Relaxed point defects in AgP15 (P-1)

Each is one defect in a periodic cell, named by the atoms that it adds and removes. Nearby atoms may have rearranged, and its site needn't be the most stable one. Unless it was free, the lattice is the bulk crystal's, which may come from another functional.

Ag in place of one P atom (Ag5P59, charge -4), loosely relaxed in r2SCAN+rVV10:
64
Lattice="4.4186 8.6875 -0.0237 -1.6362 -2.6123 10.7574 9.5523 -8.5548 -0.1244" pbc="T T T"
P 8.423 -1.495 0.715
P 9.765 1.381 0.708
P 1.511 -1.661 0.795
P 6.884 -4.378 0.867
P 2.793 1.342 1.047
P 4.254 4.177 1.072
P 7.948 0.468 1.462
P 6.611 -2.335 1.593
P 0.949 0.309 1.608
P 9.462 3.375 1.63
P 4.014 6.285 1.591
P 2.399 3.328 1.946
P 11.381 0.53 2.073
P 8.465 -5.226 2.216
P 3.122 -2.45 2.23
P 10.109 -2.38 2.203
P 4.408 0.475 2.347
P 5.891 3.402 2.393
P 7.291 -6.534 3.551
P 8.985 -3.611 3.63
P 10.421 -0.745 3.603
P 3.311 -0.836 3.715
P 6.387 5.105 3.689
P 4.568 6.396 3.746
P 5.275 -5.702 3.768
P 7.196 -2.275 3.802
P 1.126 -0.184 3.787
P 4.759 2.108 3.791
P 2.77 2.952 4.045
P 8.185 -0.437 4.242
Ag 9.082 -7.483 5.249
Ag 5.683 -3.722 5.269
Ag 6.684 1.162 5.446
Ag 3.206 4.995 5.433
Ag 8.721 -1.548 6.408
P 9.587 -5.412 6.566
P 11.235 -2.22 6.731
P 7.569 -4.606 6.802
P 7.178 3.167 6.826
P 7.715 -8.87 6.867
P 5.895 -7.614 6.923
P 5.169 3.977 6.948
P 4.24 -2.381 6.953
P 2.057 -1.699 7.046
P 5.232 -0.286 6.984
P 3.423 1.018 7.061
P 6.435 -5.894 8.103
P 7.729 -2.966 8.174
P 3.973 2.723 8.328
P 0.973 -3.04 8.395
P 9.136 0.135 8.441
P 2.284 -0.114 8.555
P 9.85 -5.706 8.692
P 11.27 -2.717 8.908
P 8.223 -8.703 9.032
P 3.046 -5.895 8.975
P 4.454 -2.919 9.127
P 5.83 -0.176 9.126
P 8.006 -6.596 9.539
P 9.368 -3.696 9.466
P 2.56 -3.857 9.744
P 5.563 1.928 9.69
P 10.687 -0.728 9.75
P 3.945 -0.949 9.96

Ag in place of one P atom (Ag5P59, charge +1, atomic moments summing to 0.6 μB), loosely relaxed in r2SCAN+rVV10:
64
Lattice="4.4186 8.6875 -0.0237 -1.6362 -2.6123 10.7574 9.5523 -8.5548 -0.1244" pbc="T T T"
P 8.557 -1.624 0.749
P 5.927 6.97 0.743
P 9.862 1.322 0.931
P 6.918 -4.458 0.98
P 2.771 1.299 1.024
P 4.222 4.121 1.052
P 7.99 0.345 1.527
P 6.66 -2.368 1.568
P 0.947 0.245 1.588
P 4.019 6.231 1.565
P 9.439 3.355 1.725
P 2.348 3.286 1.895
P 3.106 -2.516 2.227
P 10.156 -2.398 2.24
P 8.462 -5.27 2.377
P 4.363 0.46 2.385
P 11.397 0.539 2.368
P 5.822 3.334 2.422
P 8.956 -3.563 3.671
P 7.138 -2.237 3.732
P 3.304 -0.909 3.721
P 10.277 -0.772 3.714
P 1.135 -0.271 3.748
P 8.11 -0.117 3.718
P 6.364 5.042 3.689
P 4.556 6.333 3.72
P 7.223 -6.45 3.777
P 4.652 2.095 3.835
P 5.206 -5.625 3.878
P 2.613 2.905 4.021
Ag 9.077 -7.686 5.113
Ag 5.547 -3.575 5.281
Ag 6.64 1.143 5.388
Ag 3.039 4.975 5.357
Ag 9.798 -4.908 5.868
P 7.084 3.203 6.739
P 7.421 -4.438 6.786
P 11.193 -2.159 6.805
P 7.707 -8.771 6.865
P 9.003 -1.523 6.933
P 5.07 4.028 6.946
P 5.9 -7.479 6.964
P 4.188 -2.319 6.97
P 2.023 -1.668 7.045
P 5.195 -0.226 6.995
P 3.385 1.065 7.062
P 6.517 -5.806 8.238
P 10.123 -5.765 8.29
P 7.99 -2.906 8.28
P 3.918 2.765 8.349
P 0.977 -3.018 8.405
P 2.248 -0.079 8.547
P 9.241 0.043 8.455
P 2.972 -5.859 8.872
P 11.469 -2.7 8.937
P 8.378 -8.706 8.955
P 4.422 -2.853 9.124
P 5.764 -0.128 9.149
P 8.34 -6.562 9.344
P 9.708 -3.898 9.395
P 2.582 -3.864 9.735
P 5.52 1.972 9.691
P 6.484 -9.444 9.855
P 3.875 -0.897 9.966

Ag in place of one P atom (Ag5P59, charge -1, atomic moments summing to 0.6 μB), relaxed in r2SCAN+rVV10:
64
Lattice="4.4186 8.6875 -0.0237 -1.6362 -2.6123 10.7574 9.5523 -8.5548 -0.1244" pbc="T T T"
P 8.502 -1.581 0.682
P 5.918 7.013 0.712
P 6.831 -4.427 0.916
P 9.801 1.408 0.894
P 2.79 1.337 0.957
P 4.248 4.173 1.019
P 6.612 -2.34 1.515
P 0.962 0.297 1.548
P 7.967 0.388 1.51
P 4.027 6.275 1.571
P 9.384 3.41 1.749
P 2.378 3.321 1.855
P 10.108 -2.366 2.12
P 3.123 -2.467 2.163
P 8.417 -5.222 2.28
P 4.391 0.493 2.292
P 11.364 0.59 2.281
P 5.858 3.384 2.364
P 8.973 -3.539 3.583
P 10.313 -0.774 3.636
P 6.414 5.083 3.643
P 7.25 -6.429 3.707
P 7.158 -2.234 3.67
P 3.343 -0.861 3.651
P 1.187 -0.192 3.703
P 8.138 -0.128 3.685
P 4.612 6.386 3.712
P 4.7 2.116 3.756
P 5.233 -5.592 3.892
P 2.69 2.967 3.965
Ag 9.265 -7.445 5.094
Ag 5.686 -3.57 5.292
Ag 6.64 1.134 5.323
Ag 3.22 5.018 5.328
P 7.081 3.179 6.712
Ag 9.941 -5.301 6.788
P 7.493 -4.563 6.814
P 9.138 -1.825 6.82
P 8.082 -8.57 6.896
P 6.167 -7.553 6.851
P 11.01 -3 6.915
P 4.163 -2.314 6.892
P 5.165 -0.22 6.92
P 5.085 4.026 6.912
P 1.989 -1.638 7.03
P 3.348 1.082 7.038
P 6.357 -5.803 8.195
P 7.836 -2.909 8.216
P 9.385 -0.11 8.174
P 3.899 2.779 8.316
P 0.956 -3.016 8.378
P 2.247 -0.061 8.548
P 2.962 -5.871 8.848
P 8.387 -8.607 9.042
P 4.412 -2.851 9.046
P 11.315 -2.897 9.08
P 5.773 -0.111 9.061
P 9.842 -5.704 9.265
P 5.501 1.974 9.645
P 6.499 -9.514 9.704
P 7.904 -6.559 9.717
P 2.579 -3.859 9.69
P 9.368 -3.651 9.792
P 3.906 -0.894 9.914

Ag in place of one P atom (Ag5P59, charge -3, atomic moments summing to 0.5 μB), loosely relaxed in r2SCAN+rVV10:
64
Lattice="4.4186 8.6875 -0.0237 -1.6362 -2.6123 10.7574 9.5523 -8.5548 -0.1244" pbc="T T T"
P 8.401 -1.55 0.747
P 1.522 -1.663 0.797
P 9.735 1.347 0.814
P 6.848 -4.423 0.902
P 2.797 1.343 1.054
P 4.262 4.161 1.071
P 6.583 -2.382 1.617
P 0.962 0.301 1.626
P 7.948 0.389 1.615
P 4.036 6.269 1.592
P 9.421 3.348 1.701
P 2.41 3.322 1.962
P 10.113 -2.41 2.136
P 11.411 0.518 2.101
P 8.466 -5.253 2.225
P 3.133 -2.455 2.231
P 4.406 0.472 2.357
P 5.899 3.391 2.391
P 7.311 -6.545 3.586
P 9.018 -3.619 3.602
P 10.453 -0.8 3.571
P 3.326 -0.849 3.726
P 6.406 5.09 3.688
P 4.59 6.382 3.743
P 5.285 -5.728 3.825
P 7.234 -2.278 3.817
P 1.143 -0.195 3.8
P 4.775 2.103 3.801
P 8.19 -0.328 3.951
P 2.779 2.945 4.056
Ag 5.625 -3.699 5.245
Ag 9.121 -7.476 5.269
Ag 3.195 5.022 5.406
Ag 6.757 1.08 5.463
Ag 8.741 -1.401 6.378
P 9.566 -5.38 6.566
P 11.227 -2.171 6.679
P 7.532 -4.616 6.754
P 7.179 3.143 6.818
P 7.688 -8.814 6.864
P 4.245 -2.381 6.949
P 5.166 3.97 6.938
P 5.837 -7.624 6.978
P 2.069 -1.702 7.043
P 5.253 -0.286 6.996
P 3.441 1.01 7.054
P 6.387 -5.853 8.116
P 7.696 -2.912 8.058
P 3.951 2.731 8.316
P 0.974 -3.042 8.382
P 2.28 -0.103 8.543
P 9.171 0.114 8.577
P 9.812 -5.651 8.7
P 11.271 -2.73 8.832
P 8.265 -8.674 9.014
P 3.014 -5.888 8.972
P 4.443 -2.905 9.12
P 5.817 -0.158 9.145
P 9.316 -3.619 9.412
P 7.973 -6.573 9.531
P 2.559 -3.854 9.742
P 5.529 1.945 9.696
P 10.788 -0.775 9.772
P 3.923 -0.934 9.949

P in place of one Ag atom (Ag3P61, charge +2), loosely relaxed in r2SCAN+rVV10:
64
Lattice="4.4186 8.6875 -0.0237 -1.6362 -2.6123 10.7574 9.5523 -8.5548 -0.1244" pbc="T T T"
P 5.968 7.007 0.65
P 8.668 -1.677 0.785
P 2.822 1.325 0.917
P 9.917 1.295 1.029
P 4.289 4.173 0.966
P 7.022 -4.601 1.14
P 6.732 -2.457 1.491
P 8.034 0.294 1.521
P 1.065 0.247 1.613
P 4.112 6.264 1.558
P 2.447 3.3 1.836
P 9.503 3.292 1.9
P 3.223 -2.551 1.992
P 4.497 0.474 2.168
P 10.21 -2.445 2.34
P 5.929 3.348 2.258
P 11.447 0.447 2.437
P 8.591 -5.278 2.603
P 3.538 -0.975 3.492
P 6.549 5.029 3.522
P 4.77 2.086 3.649
P 7.114 -2.244 3.672
P 1.442 -0.255 3.749
P 8.072 -0.126 3.721
P 4.781 6.369 3.68
P 8.954 -3.478 3.815
P 10.248 -0.781 3.776
P 7.176 -6.509 3.865
P 2.766 2.919 3.94
P 5.17 -5.702 4.067
Ag 5.577 -3.532 5.236
Ag 3.307 5.016 5.212
Ag 6.53 1.199 5.274
P 8.626 -7.432 5.42
P 9.156 -5.499 6.457
P 11.072 -2.117 6.587
P 6.964 3.264 6.605
P 7.281 -8.558 6.873
P 4.125 -2.276 6.854
P 5.126 -0.185 6.865
P 7.245 -4.544 7.028
P 1.965 -1.64 7.032
P 8.872 -1.526 6.98
P 3.323 1.106 7.032
P 4.974 4.094 6.963
P 5.503 -7.339 7.269
P 0.985 -2.993 8.444
P 8.007 -2.98 8.363
P 3.886 2.765 8.355
P 9.945 -5.954 8.471
P 2.264 -0.077 8.545
P 6.361 -5.808 8.616
P 2.936 -5.846 8.707
P 11.538 -2.816 8.675
P 9.166 -0.12 8.682
P 8.36 -8.728 8.801
P 4.438 -2.836 8.991
P 5.766 -0.121 8.996
P 9.79 -3.947 9.352
P 8.188 -6.705 9.597
P 5.549 1.955 9.617
P 2.643 -3.879 9.671
P 6.611 -9.646 9.786
P 3.931 -0.902 9.896

P in place of one Ag atom (Ag3P61, charge -2), loosely relaxed in r2SCAN+rVV10:
64
Lattice="4.4186 8.6875 -0.0237 -1.6362 -2.6123 10.7574 9.5523 -8.5548 -0.1244" pbc="T T T"
P 5.905 6.958 0.627
P 8.527 -1.609 0.723
P 2.78 1.278 0.913
P 9.868 1.359 0.928
P 6.888 -4.455 0.956
P 4.232 4.125 0.968
P 6.62 -2.362 1.522
P 7.993 0.372 1.502
P 4.033 6.227 1.528
P 0.983 0.216 1.552
P 9.373 3.403 1.609
P 2.375 3.257 1.826
P 3.127 -2.578 2.005
P 10.103 -2.384 2.213
P 4.416 0.432 2.199
P 5.852 3.318 2.282
P 8.345 -5.25 2.465
P 11.362 0.628 2.452
P 3.408 -1 3.508
P 6.436 5.014 3.541
P 8.929 -3.52 3.683
P 7.128 -2.212 3.684
P 10.267 -0.774 3.716
P 1.298 -0.275 3.692
P 8.104 -0.123 3.688
P 4.707 2.044 3.683
P 4.651 6.338 3.663
P 5.069 -5.531 3.779
P 7.063 -6.372 3.895
P 2.699 2.876 3.925
Ag 5.641 -3.579 5.239
Ag 6.604 1.138 5.305
Ag 3.143 4.95 5.28
P 9.595 -7.302 6.035
P 7.083 3.147 6.716
P 8.088 -8.558 6.844
P 9.178 -1.749 6.85
P 5.087 4.003 6.839
P 6.117 -7.513 6.855
P 9.596 -5.379 6.888
P 7.544 -4.534 6.947
P 11.15 -2.606 6.908
P 4.219 -2.346 6.924
P 2.031 -1.703 6.929
P 3.411 1.011 6.898
P 5.235 -0.288 6.96
P 9.345 -0.036 8.225
P 3.854 2.742 8.178
P 6.359 -5.834 8.265
P 0.932 -3.021 8.289
P 7.893 -2.842 8.299
P 2.206 -0.064 8.388
P 2.892 -5.881 8.866
P 8.34 -8.636 9.049
P 9.789 -5.666 9.044
P 11.34 -2.814 9.006
P 4.369 -2.856 9.092
P 5.715 -0.119 9.133
P 5.397 1.984 9.609
P 7.922 -6.597 9.726
P 2.509 -3.857 9.663
P 6.441 -9.476 9.762
P 9.409 -3.635 9.767
P 3.795 -0.882 9.877

P in place of one Ag atom (Ag3P61, charge +1, atomic moments summing to 0.5 μB), loosely relaxed in r2SCAN+rVV10:
64
Lattice="4.4186 8.6875 -0.0237 -1.6362 -2.6123 10.7574 9.5523 -8.5548 -0.1244" pbc="T T T"
P 5.961 6.963 0.658
P 8.588 -1.623 0.764
P 2.821 1.277 0.916
P 4.285 4.13 0.969
P 6.947 -4.509 1.09
P 9.961 1.326 1.066
P 6.689 -2.388 1.568
P 1.053 0.208 1.607
P 8.066 0.345 1.566
P 4.104 6.219 1.561
P 2.444 3.252 1.836
P 9.497 3.319 1.906
P 3.202 -2.588 2.011
P 10.206 -2.41 2.213
P 4.487 0.424 2.177
P 5.918 3.306 2.267
P 8.573 -5.253 2.439
P 11.495 0.472 2.483
P 3.511 -1.01 3.509
P 6.527 4.984 3.537
P 9.052 -3.527 3.698
P 7.216 -2.26 3.72
P 4.774 2.032 3.66
P 4.752 6.317 3.691
P 7.274 -6.426 3.842
P 10.321 -0.842 3.766
P 1.404 -0.296 3.75
P 8.162 -0.145 3.755
P 2.762 2.857 3.935
P 5.26 -5.644 4.067
Ag 3.248 4.945 5.231
Ag 5.651 -3.497 5.275
Ag 6.566 1.151 5.304
P 8.743 -7.08 5.431
P 9.113 -5.182 6.542
P 7.433 -8.457 6.588
P 10.969 -2.604 6.702
P 7.001 3.211 6.654
P 4.101 -2.293 6.871
P 5.123 -0.211 6.892
P 5.005 4.051 6.941
P 8.942 -1.67 6.964
P 1.944 -1.642 7.04
P 3.321 1.085 7.03
P 5.642 -7.311 7.117
P 7.17 -4.402 7.178
P 3.872 2.759 8.333
P 0.946 -3.018 8.418
P 9.878 -5.819 8.522
P 7.926 -2.849 8.528
P 2.238 -0.067 8.547
P 9.245 -0.101 8.487
P 8.382 -8.687 8.583
P 6.315 -5.83 8.619
P 2.919 -5.869 8.777
P 11.458 -2.911 8.794
P 4.393 -2.846 9.014
P 5.747 -0.129 9.031
P 8.162 -6.738 9.548
P 6.663 -9.582 9.625
P 9.655 -3.896 9.569
P 5.501 1.949 9.632
P 2.59 -3.883 9.684
P 3.895 -0.905 9.905

P in place of one Ag atom (Ag3P61, charge -1, atomic moments summing to 0.5 μB), loosely relaxed in r2SCAN+rVV10:
64
Lattice="4.4186 8.6875 -0.0237 -1.6362 -2.6123 10.7574 9.5523 -8.5548 -0.1244" pbc="T T T"
P 5.93 6.95 0.621
P 8.554 -1.6 0.725
P 2.798 1.276 0.904
P 9.872 1.362 0.941
P 6.896 -4.47 0.963
P 4.246 4.12 0.961
P 6.635 -2.365 1.474
P 1.001 0.211 1.534
P 7.995 0.38 1.488
P 4.05 6.224 1.51
P 9.37 3.405 1.603
P 2.388 3.253 1.816
P 3.148 -2.58 2.008
P 10.112 -2.38 2.232
P 4.429 0.429 2.198
P 5.861 3.316 2.282
P 8.352 -5.25 2.484
P 11.364 0.63 2.47
P 3.417 -0.997 3.509
P 6.446 5.014 3.537
P 7.11 -2.204 3.646
P 4.665 6.344 3.643
P 8.91 -3.505 3.687
P 10.246 -0.761 3.725
P 1.305 -0.273 3.676
P 8.085 -0.108 3.675
P 4.709 2.044 3.679
P 5.057 -5.53 3.775
P 7.05 -6.36 3.902
P 2.695 2.868 3.92
Ag 5.579 -3.539 5.188
Ag 3.216 4.948 5.235
Ag 6.59 1.151 5.299
P 9.585 -7.344 5.996
P 7.076 3.159 6.704
P 8.058 -8.536 6.912
P 6.097 -7.494 6.878
P 9.56 -5.436 6.925
P 7.525 -4.53 6.944
P 11.069 -2.71 6.857
P 4.208 -2.34 6.921
P 2.029 -1.696 6.937
P 9.097 -1.722 6.853
P 3.406 1.018 6.911
P 5.078 4.01 6.852
P 5.227 -0.274 6.951
P 9.349 -0.035 8.24
P 3.858 2.743 8.195
P 6.351 -5.812 8.291
P 0.938 -3.017 8.301
P 7.89 -2.851 8.306
P 2.219 -0.069 8.407
P 2.891 -5.874 8.852
P 11.357 -2.841 9.012
P 8.362 -8.618 9.094
P 9.803 -5.693 9.082
P 4.371 -2.851 9.086
P 5.722 -0.116 9.122
P 5.409 1.982 9.615
P 2.518 -3.857 9.668
P 6.474 -9.501 9.754
P 7.907 -6.574 9.761
P 9.447 -3.648 9.764
P 3.807 -0.879 9.88
